Relaxed structures: Ca4CCl4

In Ca4CCl4, every Cl atom was replaced by Br or I. Each began in the structure of Ca4CCl4, and the atoms and the lattice relaxed within its symmetry.

Ca4CBr4 (I4/mmm), relaxed in PBEsol (VASP):
{"group": "I4/mmm", "cell": {"a": 5.164, "c": 16.257}, "sites": [["Br", "4d", 0, 0.5, 0.25], ["Br", "4e", 0, 0, 0.1036], ["C", "2b", 0, 0, 0.5], ["Ca", "4c", 0, 0.5, 0], ["Ca", "4e", 0, 0, 0.3449]]}

Ca4CBr4 (I4/mmm), held on the lattice of Ca4CCl4, relaxed in r2SCAN (VASP):
{"group": "I4/mmm", "cell": {"a": 5.269, "c": 14.182}, "sites": [["Br", "4d", 0, 0.5, 0.25], ["Br", "4e", 0, 0, 0.1096], ["C", "2b", 0, 0, 0.5], ["Ca", "4c", 0, 0.5, 0], ["Ca", "4e", 0, 0, 0.3309]]}

Ca4CBr4 (I4/mmm), held on the lattice of Ca4CCl4, relaxed in PBEsol (VASP):
{"group": "I4/mmm", "cell": {"a": 5.203, "c": 14.046}, "sites": [["Br", "4d", 0, 0.5, 0.25], ["Br", "4e", 0, 0, 0.1099], ["C", "2b", 0, 0, 0.5], ["Ca", "4c", 0, 0.5, 0], ["Ca", "4e", 0, 0, 0.3313]]}
